Relaxed structures from a DFT study of F on C's site next to interstitial F in SiC (P63mc)

They can include metastable forms and reference structures, such as a clean host or a free molecule. Learned potentials proposed many of the starting structures, and made any amorphous part.

A periodic cell (C199F2Si200), relaxed in HSE06:
401
Lattice="15.3642 0 0 -7.6821 13.3058 0 0 0 20.1129" pbc="T T T"
Si 7.682 2.66 -0.001
Si -3.072 5.32 -0.001
Si 0 5.321 0
Si 3.072 5.32 -0.001
Si 6.146 5.32 -0.001
Si 9.219 5.32 -0.001
Si -1.536 7.982 -0.001
Si 1.536 7.982 -0.001
Si 0 10.643 -0.001
C 3.086 0.003 1.861
C 6.147 -0.001 1.883
C 9.217 -0.001 1.883
C 12.278 0.003 1.861
C 1.536 2.656 1.886
C 4.61 2.659 1.884
C 7.682 2.659 1.885
C 10.755 2.659 1.884
C 13.828 2.656 1.886
C -3.071 5.318 1.884
C 0 5.32 1.886
C 3.072 5.318 1.884
C 6.145 5.319 1.885
C 9.219 5.319 1.885
C -1.535 7.982 1.885
C 1.536 7.982 1.885
C 4.607 7.976 1.88
C 7.682 7.979 1.881
C 10.757 7.976 1.88
C -3.071 10.643 1.882
C 0 10.644 1.885
C 3.071 10.643 1.882
C 6.142 10.626 1.86
C 9.223 10.626 1.86
C 7.682 13.296 1.869
Si 0 1.772 2.501
Si 3.075 1.771 2.511
Si 6.146 1.772 2.515
Si 9.218 1.772 2.515
Si 12.289 1.771 2.511
Si -1.536 4.433 2.516
Si 1.536 4.433 2.516
Si 4.609 4.433 2.514
Si 7.682 4.433 2.515
Si 10.756 4.433 2.514
Si -3.07 7.092 2.512
Si 0 7.095 2.515
Si 3.07 7.092 2.512
Si 6.145 7.093 2.512
Si 9.22 7.093 2.512
Si -4.603 9.748 2.504
Si 4.603 9.748 2.504
Si -1.535 9.756 2.515
Si 1.535 9.756 2.515
Si 7.682 9.752 2.503
Si -6.117 12.399 2.451
Si -3.068 12.417 2.511
Si 0 12.418 2.515
Si 3.069 12.417 2.511
Si 6.117 12.399 2.451
C -6.105 12.389 4.321
C 6.105 12.389 4.321
C 0 1.741 4.428
C 3.072 1.771 4.405
C 6.146 1.773 4.405
C 9.219 1.773 4.405
C 12.292 1.771 4.405
C -1.533 4.428 4.406
C 1.533 4.428 4.406
C 4.607 4.433 4.405
C 7.682 4.434 4.406
C 10.757 4.433 4.405
C -3.068 7.092 4.402
C 0 7.095 4.407
C 3.068 7.092 4.402
C 6.144 7.094 4.404
C 9.22 7.094 4.404
C -4.598 9.743 4.395
C 4.598 9.743 4.395
C -1.536 9.759 4.407
C 1.537 9.759 4.407
C 7.682 9.757 4.401
C -3.072 12.421 4.406
C 0 12.419 4.406
C 3.072 12.421 4.406
Si 7.682 13.224 4.712
Si 6.147 0.001 5.029
Si 9.218 0.001 5.029
Si 1.541 2.658 5.039
Si 4.612 2.66 5.028
Si 7.682 2.659 5.029
Si 10.752 2.66 5.028
Si 13.823 2.658 5.039
Si -3.072 5.321 5.028
Si 0 5.318 5.031
Si 3.072 5.321 5.028
Si 6.145 5.32 5.028
Si 9.22 5.32 5.028
Si -4.604 7.974 5.026
Si -1.535 7.985 5.027
Si 1.535 7.985 5.027
Si 4.604 7.974 5.026
Si 7.682 7.978 5.025
Si -6.122 10.625 5.007
Si -3.075 10.647 5.029
Si 0 10.646 5.028
Si 3.075 10.647 5.029
Si 6.123 10.625 5.007
Si -4.613 13.3 5.016
Si 4.614 13.3 5.016
F 7.682 12.533 6.298
C 3.051 0.001 6.907
C 6.147 0.004 6.915
C 9.218 0.004 6.915
C 12.313 0.001 6.907
C -1.575 2.737 6.915
C 1.576 2.737 6.915
C 4.616 2.668 6.914
C 7.682 2.661 6.914
C 10.749 2.668 6.914
C -3.082 5.345 6.914
C 0 5.345 6.916
C 3.082 5.345 6.914
C 6.145 5.32 6.914
C 9.219 5.32 6.914
C -4.6 7.973 6.912
C -1.537 7.993 6.913
C 1.537 7.993 6.913
C 4.601 7.973 6.912
C 7.682 7.97 6.911
C -6.108 10.591 6.902
C 6.108 10.591 6.902
C -3.073 10.652 6.915
C 0 10.651 6.914
C 3.073 10.652 6.915
F 0 0.864 7.516
Si 4.607 0.894 7.545
Si 7.682 0.887 7.541
Si 10.758 0.894 7.545
Si 6.152 3.548 7.541
Si 9.213 3.548 7.541
Si 0 3.581 7.539
Si 3.102 3.584 7.55
Si 12.263 3.584 7.55
Si -1.541 6.223 7.544
Si 1.541 6.223 7.544
Si 4.61 6.214 7.542
Si 7.682 6.2 7.54
Si 10.754 6.214 7.542
Si 6.137 8.839 7.545
Si 9.227 8.839 7.545
Si -3.072 8.875 7.542
Si 0 8.878 7.54
Si 3.072 8.875 7.542
Si -4.614 11.532 7.539
Si -1.535 11.537 7.542
Si 1.535 11.537 7.542
Si 4.614 11.532 7.539
Si 7.682 11.227 7.587
Si 1.768 1.08 7.678
Si 13.596 1.08 7.678
C 4.617 0.888 9.437
C 7.682 0.89 9.435
C 10.748 0.888 9.437
C 0 3.546 9.44
C 3.081 3.564 9.443
C 6.147 3.551 9.435
C 9.217 3.551 9.435
C 12.284 3.564 9.443
C -1.537 6.214 9.437
C 1.537 6.214 9.437
C 4.612 6.215 9.436
C 7.682 6.211 9.433
C 10.752 6.215 9.436
C -3.073 8.874 9.435
C 0 8.874 9.434
C 3.073 8.874 9.435
C 6.144 8.87 9.436
C 9.221 8.87 9.436
C -4.608 11.538 9.435
C -1.536 11.534 9.435
C 1.536 11.534 9.435
C 4.608 11.538 9.435
C 7.682 11.538 9.416
C 1.584 0.908 9.502
C 13.78 0.908 9.502
Si 0 0.018 10.055
Si 3.101 -0.001 10.09
Si 6.152 0.001 10.057
Si 9.213 0.001 10.057
Si 12.264 -0.001 10.09
Si -1.549 2.689 10.09
Si 1.549 2.689 10.09
Si 4.613 2.665 10.059
Si 7.682 2.663 10.056
Si 10.752 2.665 10.059
Si -3.077 5.334 10.062
Si 0 5.327 10.058
Si 3.077 5.334 10.062
Si 6.147 5.325 10.056
Si 9.218 5.325 10.056
Si -4.607 7.986 10.06
Si -1.536 7.988 10.056
Si 1.536 7.988 10.056
Si 4.608 7.986 10.06
Si 7.682 7.985 10.056
Si -6.136 10.644 10.06
Si -3.07 10.647 10.055
Si 0 10.647 10.055
Si 3.071 10.647 10.055
Si 6.136 10.644 10.06
C 0 0.003 11.943
C 6.147 0.002 11.945
C 9.217 0.002 11.945
C 4.611 2.664 11.945
C 7.682 2.663 11.943
C 10.754 2.664 11.945
C -3.073 5.329 11.948
C 0 5.327 11.946
C 3.074 5.329 11.948
C 6.146 5.325 11.942
C 9.218 5.325 11.942
C -4.609 7.987 11.945
C -1.536 7.987 11.943
C 1.537 7.987 11.943
C 4.609 7.987 11.945
C 7.682 7.986 11.942
C -6.146 10.649 11.943
C -3.072 10.647 11.943
C 0 10.647 11.943
C 3.072 10.647 11.943
C 6.146 10.649 11.943
C -1.538 2.674 11.964
C 1.538 2.674 11.964
C -4.599 13.304 11.964
C 4.6 13.304 11.964
Si 0 1.78 12.579
Si 3.077 1.778 12.58
Si 6.147 1.776 12.573
Si 9.217 1.776 12.573
Si 12.287 1.778 12.58
Si -1.537 4.446 12.583
Si 1.537 4.446 12.583
Si 4.61 4.439 12.573
Si 7.682 4.437 12.571
Si 10.754 4.439 12.573
Si -3.073 7.101 12.575
Si 0 7.101 12.572
Si 3.073 7.101 12.575
Si 6.145 7.098 12.571
Si 9.219 7.098 12.571
Si -4.607 9.76 12.572
Si -1.535 9.76 12.571
Si 1.536 9.76 12.571
Si 4.607 9.76 12.572
Si 7.682 9.759 12.57
Si -6.144 12.421 12.576
Si -3.066 12.417 12.582
Si 0 12.42 12.573
Si 3.066 12.417 12.582
Si 6.144 12.421 12.576
C 0 1.776 14.467
C 3.074 1.776 14.469
C 6.146 1.775 14.465
C 9.218 1.775 14.465
C 12.29 1.776 14.469
C -1.536 4.441 14.471
C 1.536 4.441 14.471
C 4.609 4.437 14.464
C 7.682 4.436 14.463
C 10.755 4.437 14.464
C -3.072 7.099 14.465
C 0 7.099 14.465
C 3.072 7.099 14.465
C 6.145 7.097 14.462
C 9.219 7.097 14.462
C -4.608 9.759 14.463
C -1.536 9.758 14.463
C 1.536 9.758 14.463
C 4.608 9.759 14.463
C 7.682 9.759 14.46
C -6.145 12.42 14.465
C -3.069 12.418 14.469
C 0 12.419 14.464
C 3.069 12.418 14.469
C 6.146 12.42 14.465
Si 0 0.001 15.084
Si 3.075 0 15.085
Si 6.148 0.001 15.086
Si 9.216 0.001 15.086
Si 12.29 0 15.085
Si -1.537 2.665 15.087
Si 1.537 2.665 15.087
Si 4.611 2.664 15.086
Si 7.682 2.662 15.085
Si 10.754 2.664 15.086
Si -3.074 5.325 15.087
Si 0 5.327 15.09
Si 3.074 5.325 15.087
Si 6.146 5.323 15.084
Si 9.218 5.323 15.084
Si -4.609 7.984 15.083
Si -1.536 7.985 15.086
Si 1.536 7.985 15.086
Si 4.609 7.984 15.083
Si 7.682 7.984 15.081
Si -6.145 10.645 15.082
Si -3.071 10.644 15.086
Si 0 10.645 15.084
Si 3.071 10.644 15.086
Si 6.145 10.645 15.082
C 0 0 16.969
C 3.074 0 16.969
C 6.148 0 16.97
C 9.217 0 16.97
C 12.29 0 16.969
C -1.536 2.662 16.971
C 1.536 2.662 16.971
C 4.61 2.662 16.97
C 7.682 2.662 16.97
C 10.754 2.662 16.97
C -3.073 5.323 16.972
C 0 5.323 16.974
C 3.073 5.323 16.972
C 6.146 5.322 16.97
C 9.218 5.322 16.97
C -4.608 7.982 16.968
C -1.536 7.983 16.971
C 1.536 7.983 16.971
C 4.608 7.982 16.968
C 7.682 7.982 16.965
C -6.145 10.643 16.967
C -3.072 10.643 16.97
C 0 10.644 16.97
C 3.072 10.643 16.97
C 6.145 10.643 16.967
Si 1.538 0.888 17.594
Si 4.612 0.888 17.595
Si 7.682 0.888 17.599
Si 10.752 0.888 17.595
Si 13.827 0.888 17.594
Si 0 3.549 17.6
Si 3.073 3.548 17.599
Si 6.146 3.548 17.599
Si 9.218 3.548 17.599
Si 12.291 3.548 17.599
Si -1.537 6.21 17.601
Si 1.537 6.21 17.601
Si 4.61 6.208 17.598
Si 7.682 6.208 17.597
Si 10.755 6.208 17.598
Si -3.072 8.869 17.598
Si 0 8.87 17.6
Si 3.073 8.869 17.598
Si 6.146 8.867 17.593
Si 9.219 8.867 17.593
Si -4.608 11.53 17.594
Si -1.536 11.531 17.598
Si 1.536 11.531 17.598
Si 4.608 11.53 17.594
Si 7.682 11.53 17.592
C 1.539 0.886 19.483
C 4.615 0.888 19.483
C 7.682 0.887 19.49
C 10.75 0.888 19.483
C 13.826 0.886 19.483
C 0 3.546 19.492
C 3.073 3.546 19.491
C 6.146 3.547 19.49
C 9.218 3.547 19.49
C 12.292 3.546 19.491
C -1.536 6.208 19.492
C 1.536 6.208 19.492
C 4.609 6.205 19.489
C 7.682 6.206 19.489
C 10.755 6.205 19.489
C -3.072 8.868 19.489
C 0 8.87 19.491
C 3.073 8.868 19.489
C 6.145 8.862 19.481
C 9.219 8.862 19.481
C -4.608 11.529 19.483
C -1.536 11.531 19.489
C 1.536 11.531 19.489
C 4.608 11.529 19.483
C 7.682 11.526 19.481
Si 3.081 0.001 20.095
Si 6.147 -0.001 20.11
Si 9.217 -0.001 20.11
Si 12.284 0.001 20.095
Si 1.537 2.658 20.109
Si 4.61 2.66 20.11
Si 10.754 2.66 20.11
Si 13.828 2.658 20.109
Si 4.608 7.979 20.108
Si 7.682 7.979 20.107
Si 10.756 7.979 20.108
Si -3.071 10.643 20.108
Si 3.072 10.643 20.108
Si 6.144 10.634 20.093
Si 9.22 10.634 20.093
Si -7.682 13.303 20.091

A periodic cell (C199F2Si200, charge +2), relaxed in DD-r2SCAN (15.1% exact exchange):
401
Lattice="15.3472 0 0 -7.6736 13.2911 0 0 0 20.0951" pbc="T T T"
Si -1.524 2.674 0.007
Si 10.739 2.66 0
Si 4.596 13.274 0.007
F -6.973 12.886 1.305
C 6.16 0.004 1.876
C 9.18 0.01 1.881
C 12.185 0.009 1.895
C 1.492 2.596 1.882
C 4.589 2.655 1.882
C 7.66 2.666 1.882
C 10.718 2.672 1.886
C 13.758 2.734 1.895
C -0.005 5.318 1.886
C 3.064 5.307 1.881
C 6.131 5.321 1.883
C 9.195 5.324 1.882
C 12.255 5.336 1.881
C -1.531 7.97 1.884
C 1.537 7.974 1.883
C 4.609 7.984 1.881
C 7.669 7.989 1.882
C 10.75 7.954 1.876
C -6.091 10.563 1.867
C -3.052 10.623 1.881
C 0.006 10.632 1.884
C 3.065 10.636 1.886
C 6.171 10.701 1.882
C -4.519 13.285 1.867
F 14.607 0.427 2.448
Si 3.073 1.759 2.528
Si 6.135 1.775 2.514
Si 9.186 1.781 2.517
Si 12.227 1.801 2.535
Si 1.529 4.443 2.521
Si 4.602 4.43 2.515
Si 7.664 4.436 2.514
Si 10.725 4.445 2.517
Si -1.572 4.495 2.522
Si -3.069 7.092 2.515
Si 0.003 7.094 2.516
Si 3.066 7.091 2.516
Si 6.139 7.091 2.515
Si 9.204 7.091 2.514
Si -4.561 9.695 2.513
Si -1.52 9.739 2.514
Si 1.532 9.741 2.516
Si 4.59 9.746 2.521
Si 7.687 9.75 2.528
Si -5.871 12.25 2.501
Si -3.004 12.394 2.513
Si -0.003 12.404 2.515
Si 2.995 12.405 2.522
Si -0.089 2.047 2.657
Si 5.856 12.344 2.657
C -6.164 12.42 4.328
C 3.06 1.779 4.407
C 6.132 1.774 4.402
C 9.199 1.776 4.406
C 12.269 1.777 4.419
C -1.548 4.449 4.411
C 1.531 4.436 4.405
C 4.599 4.433 4.402
C 7.667 4.434 4.403
C 10.735 4.437 4.406
C -3.075 7.096 4.404
C -0.002 7.092 4.404
C 3.066 7.09 4.402
C 6.135 7.092 4.402
C 9.204 7.094 4.402
C -4.606 9.749 4.399
C -1.536 9.747 4.402
C 1.53 9.747 4.404
C 4.597 9.747 4.405
C 7.663 9.752 4.407
C -3.072 12.405 4.399
C -0.009 12.406 4.404
C 3.047 12.408 4.411
C -0.008 1.826 4.464
C 6.088 12.385 4.464
Si 3.073 0.012 5.018
Si 6.136 0.004 5.031
Si 9.189 0.006 5.036
Si 15.325 0.013 5.019
Si 4.605 2.665 5.03
Si 7.665 2.664 5.029
Si 10.725 2.669 5.037
Si -0.007 5.328 5.035
Si 3.07 5.323 5.03
Si 6.135 5.319 5.028
Si 9.199 5.321 5.029
Si 12.263 5.33 5.036
Si -1.538 7.978 5.029
Si 1.531 7.977 5.03
Si 4.599 7.971 5.03
Si 7.669 7.97 5.03
Si 10.738 7.975 5.031
Si -3.067 10.632 5.029
Si -0.004 10.634 5.029
Si 3.056 10.633 5.035
Si 9.199 10.624 5.018
Si 12.232 0.012 5.07
Si 1.548 2.684 5.065
Si 13.779 2.692 5.07
Si 6.123 10.609 5.065
C 3.058 -0.001 6.894
C 6.133 0.002 6.908
C 9.2 0.004 6.914
C 12.262 0.006 6.931
C 15.342 0.003 6.892
C 1.535 2.667 6.927
C 4.599 2.661 6.908
C 7.667 2.661 6.909
C 10.734 2.663 6.915
C 13.8 2.669 6.931
C -0.004 5.32 6.912
C 3.065 5.319 6.909
C 6.134 5.319 6.908
C 9.202 5.32 6.909
C 12.27 5.322 6.914
C -1.538 7.977 6.909
C 1.532 7.976 6.91
C 4.6 7.977 6.909
C 7.669 7.978 6.908
C 10.738 7.979 6.908
C -6.143 10.643 6.894
C -3.072 10.635 6.906
C -0.003 10.635 6.909
C 3.064 10.635 6.912
C 6.132 10.628 6.927
Si 1.532 0.89 7.539
Si 4.6 0.889 7.535
Si 7.666 0.891 7.543
Si 13.803 0.891 7.545
Si 6.135 3.548 7.54
Si 9.199 3.55 7.543
Si 3.072 3.551 7.549
Si -1.54 6.207 7.543
Si 1.532 6.206 7.543
Si 4.601 6.204 7.541
Si 7.669 6.204 7.54
Si 10.735 6.207 7.543
Si -3.072 8.862 7.539
Si -0.003 8.863 7.54
Si 3.065 8.861 7.543
Si 6.134 8.855 7.549
Si 9.204 8.863 7.535
Si -4.605 11.52 7.534
Si -1.537 11.52 7.539
Si 1.528 11.522 7.543
Si 7.669 11.52 7.539
Si 10.727 0.894 7.554
Si -0.004 3.553 7.552
Si 12.263 3.554 7.554
Si 4.594 11.518 7.552
C 1.531 0.886 9.423
C 4.599 0.887 9.422
C 7.67 0.888 9.429
C 10.738 0.89 9.436
C 13.811 0.887 9.428
C -0.003 3.547 9.433
C 3.069 3.547 9.432
C 6.136 3.546 9.427
C 9.204 3.547 9.43
C 12.272 3.547 9.436
C -1.538 6.204 9.429
C 1.533 6.204 9.429
C 4.602 6.204 9.427
C 7.671 6.204 9.427
C 10.739 6.204 9.429
C -3.071 8.861 9.425
C -0.002 8.862 9.427
C 3.067 8.862 9.429
C 6.136 8.86 9.432
C 9.206 8.865 9.422
C -4.606 11.52 9.42
C -1.536 11.52 9.425
C 1.532 11.521 9.429
C 4.6 11.52 9.433
C 7.672 11.522 9.423
Si -0.002 0.001 10.049
Si 3.068 0 10.045
Si 6.137 0.001 10.046
Si 1.533 2.66 10.049
Si 4.604 2.659 10.048
Si 6.137 5.318 10.049
Si -4.606 7.976 10.046
Si -1.536 7.976 10.049
Si 1.533 7.976 10.05
Si 7.672 7.975 10.048
Si -6.139 10.634 10.045
Si -3.07 10.633 10.044
Si -0.002 10.633 10.049
Si 6.137 10.633 10.049
Si 9.204 0.001 10.053
Si 12.274 0.002 10.052
Si 7.671 2.66 10.051
Si 10.737 2.662 10.056
Si 13.809 2.661 10.052
Si -3.073 5.32 10.053
Si -0.003 5.32 10.052
Si 3.068 5.319 10.051
Si 9.205 5.318 10.051
Si 4.601 7.974 10.051
Si 3.065 10.633 10.052
C 0 0 11.93
C 3.071 -0.001 11.927
C 6.14 0 11.928
C 9.208 0 11.935
C 12.278 0.001 11.934
C -1.535 2.658 11.934
C 1.535 2.658 11.931
C 4.606 2.658 11.93
C 7.674 2.659 11.933
C 10.742 2.659 11.937
C -3.07 5.316 11.935
C -0.001 5.317 11.933
C 3.07 5.317 11.931
C 6.139 5.316 11.931
C 9.208 5.316 11.933
C -4.604 7.973 11.928
C -1.534 7.974 11.931
C 1.535 7.975 11.933
C 4.604 7.974 11.931
C 7.675 7.974 11.93
C -6.138 10.632 11.927
C -3.068 10.632 11.925
C 0 10.633 11.931
C 3.068 10.634 11.933
C 6.139 10.633 11.931
Si 0 1.772 12.556
Si 3.072 1.772 12.553
Si 6.14 1.772 12.558
Si 9.208 1.772 12.562
Si 12.277 1.773 12.561
Si -1.535 4.43 12.56
Si 1.535 4.433 12.555
Si 4.605 4.431 12.557
Si 7.673 4.43 12.559
Si 10.743 4.431 12.562
Si -3.068 7.088 12.558
Si 0 7.089 12.559
Si 3.069 7.089 12.56
Si 6.139 7.088 12.557
Si 9.209 7.088 12.558
Si -4.6 9.745 12.551
Si -1.533 9.746 12.556
Si 1.534 9.746 12.559
Si 4.602 9.745 12.555
Si 7.675 9.745 12.553
Si -6.137 12.404 12.552
Si -3.066 12.403 12.551
Si 0.001 12.404 12.558
Si 3.07 12.405 12.56
Si 6.139 12.405 12.556
C 0.003 1.77 14.449
C 3.074 1.771 14.442
C 6.142 1.771 14.448
C 1.537 4.433 14.443
C 4.606 4.43 14.448
C 7.675 4.43 14.45
C -3.065 7.085 14.449
C 0.003 7.087 14.45
C 6.14 7.087 14.448
C 9.211 7.087 14.448
C -4.595 9.741 14.439
C -1.529 9.744 14.447
C 1.537 9.745 14.45
C 4.603 9.743 14.443
C 7.677 9.744 14.442
C -6.133 12.402 14.444
C -3.06 12.4 14.439
C 0.006 12.403 14.449
C 6.142 12.403 14.449
C 9.21 1.771 14.452
C 12.28 1.771 14.454
C -1.532 4.426 14.453
C 10.745 4.429 14.452
C 3.071 7.088 14.45
C 3.074 12.404 14.453
Si -6.128 10.623 15.047
Si -4.591 13.287 15.047
Si 9.212 -0.001 15.068
Si 12.282 0 15.067
Si -1.532 2.655 15.067
Si 1.54 2.664 15.05
Si 4.608 2.659 15.063
Si 7.675 2.658 15.068
Si 10.744 2.658 15.069
Si -3.067 5.314 15.068
Si 0.003 5.316 15.066
Si 3.072 5.316 15.066
Si 6.141 5.315 15.067
Si 9.209 5.315 15.068
Si -4.599 7.97 15.062
Si -1.531 7.972 15.067
Si 1.537 7.973 15.068
Si 4.606 7.972 15.066
Si 7.675 7.971 15.063
Si -3.062 10.629 15.06
Si 0.004 10.631 15.067
Si 3.071 10.63 15.066
Si 6.136 10.625 15.05
Si -7.668 13.288 15.055
Si -1.528 13.289 15.062
C 1.541 2.668 16.933
C -4.595 7.966 16.948
C -6.121 10.616 16.93
C -3.06 10.627 16.948
C 6.133 10.622 16.933
C -4.581 13.284 16.93
C -1.523 13.288 16.948
C 12.287 -0.001 16.964
C -1.529 2.651 16.964
C 4.608 2.658 16.951
C 7.676 2.658 16.954
C 10.747 2.656 16.957
C -3.064 5.31 16.956
C 0.004 5.314 16.954
C 3.072 5.316 16.955
C 6.14 5.316 16.954
C 9.21 5.314 16.954
C -1.529 7.971 16.954
C 1.538 7.973 16.955
C 4.606 7.972 16.955
C 7.675 7.971 16.951
C 0.006 10.63 16.954
C 3.073 10.631 16.954
C -7.658 13.282 16.961
C 1.543 13.29 16.956
Si 1.58 0.902 17.514
Si 7.682 11.472 17.514
Si 4.624 0.887 17.565
Si 7.682 0.887 17.576
Si 10.746 0.887 17.582
Si 13.816 0.884 17.569
Si 0.006 3.546 17.573
Si 3.076 3.546 17.575
Si 6.142 3.545 17.579
Si 9.209 3.544 17.58
Si 12.278 3.542 17.582
Si -1.532 6.2 17.579
Si 1.538 6.202 17.579
Si 4.607 6.201 17.58
Si 7.675 6.199 17.579
Si 10.746 6.195 17.576
Si 9.218 8.843 17.565
Si -3.063 8.855 17.576
Si 0.004 8.858 17.58
Si 3.072 8.858 17.579
Si 6.14 8.854 17.575
Si -4.591 11.511 17.56
Si -1.526 11.516 17.576
Si 1.539 11.517 17.579
Si 4.606 11.513 17.573
C 1.596 0.899 19.397
C 7.692 11.46 19.397
C 4.63 0.888 19.458
C 7.684 0.889 19.468
C 10.757 0.886 19.478
C 13.854 0.862 19.529
C 0.004 3.542 19.472
C 3.066 3.539 19.476
C 6.138 3.546 19.473
C 9.209 3.544 19.473
C 12.284 3.532 19.478
C -1.533 6.198 19.474
C 1.536 6.201 19.473
C 4.603 6.203 19.474
C 7.672 6.203 19.473
C 10.746 6.192 19.468
C 9.219 8.838 19.458
C -3.064 8.854 19.47
C 0.004 8.859 19.473
C 3.071 8.861 19.473
C 6.142 8.867 19.476
C -4.591 11.511 19.46
C -1.526 11.517 19.47
C 1.54 11.52 19.474
C 4.608 11.517 19.472
Si -7.582 13.238 19.746
Si 9.21 0.001 20.09
Si 1.529 2.654 20.071
Si 4.608 2.658 20.09
Si 7.673 2.66 20.092
Si -3.069 5.315 20.09
Si 0.002 5.321 20.092
Si 3.069 5.316 20.089
Si 6.138 5.317 20.093
Si 9.206 5.316 20.092
Si -4.593 7.958 20.085
Si -1.529 7.971 20.092
Si 1.536 7.974 20.092
Si 4.604 7.975 20.089
Si 7.675 7.972 20.09
Si -6.107 10.592 20.058
Si -3.052 10.623 20.087
Si 0.006 10.63 20.092
Si 3.066 10.629 20.092
Si 6.139 10.64 20.071
Si -4.552 13.284 20.058
Si -1.515 13.289 20.085
